Relaxed crystal structures

Cu2NiTiO4 (P2/m), relaxed in r2SCAN+U:
{"group": "P2/m", "cell": {"a": 5.189, "b": 3.023, "c": 5.966, "beta": 106.56}, "sites": [["Ni", "1a", 0, 0, 0], ["Ti", "1e", 0.5, 0.5, 0], ["Cu", "1f", 0, 0.5, 0.5], ["Cu", "1g", 0.5, 0, 0.5], ["O", "2m", 0.4077, 0, 0.1807], ["O", "2n", 0.8763, 0.5, 0.1804]]}

NiAlO2 (R-3m), relaxed in r2SCAN+U:
{"group": "R-3m", "cell": {"a": 2.811, "c": 17.186}, "sites": [["Ni", "3a", 0, 0, 0], ["Al", "3b", 0, 0, 0.5], ["O", "6c", 0, 0, 0.11]]}

Cu2NiMnO4 (P2/m), relaxed in r2SCAN+U:
{"group": "P2/m", "cell": {"a": 5.159, "b": 2.946, "c": 5.93, "beta": 107.43}, "sites": [["Ni", "1a", 0, 0, 0], ["Mn", "1e", 0.5, 0.5, 0], ["Cu", "1f", 0, 0.5, 0.5], ["Cu", "1g", 0.5, 0, 0.5], ["O", "2m", 0.4125, 0, 0.1787], ["O", "2n", 0.8736, 0.5, 0.1783]]}

Cu2NiAlO4 (P2/m), relaxed in r2SCAN+U:
{"group": "P2/m", "cell": {"a": 5.07, "b": 2.89, "c": 5.861, "beta": 106.75}, "sites": [["Ni", "1a", 0, 0, 0], ["Al", "1e", 0.5, 0.5, 0], ["Cu", "1f", 0, 0.5, 0.5], ["Cu", "1g", 0.5, 0, 0.5], ["O", "2m", 0.4081, 0, 0.1774], ["O", "2n", 0.8768, 0.5, 0.1794]]}

Cu2NiCrO4 (P2/m), relaxed in r2SCAN+U:
{"group": "P2/m", "cell": {"a": 5.145, "b": 2.968, "c": 5.908, "beta": 106.66}, "sites": [["Ni", "1a", 0, 0, 0], ["Cr", "1e", 0.5, 0.5, 0], ["Cu", "1f", 0, 0.5, 0.5], ["Cu", "1g", 0.5, 0, 0.5], ["O", "2m", 0.4033, 0, 0.1816], ["O", "2n", 0.8865, 0.5, 0.1814]]}

NiAl(BO3)2 (P-1), relaxed in r2SCAN+U:
{"group": "P-1", "cell": {"a": 4.457, "b": 4.479, "c": 5.242, "alpha": 89.58, "beta": 65.58, "gamma": 61.63}, "sites": [["Ni", "1a", 0, 0, 0], ["Al", "1g", 0, 0.5, 0.5], ["B", "2i", 0.4875, 0.7581, 0.2496], ["O", "2i", 0.1924, 0.0659, 0.2482], ["O", "2i", 0.1999, 0.2469, 0.7496], ["O", "2i", 0.4683, 0.4649, 0.2629]]}
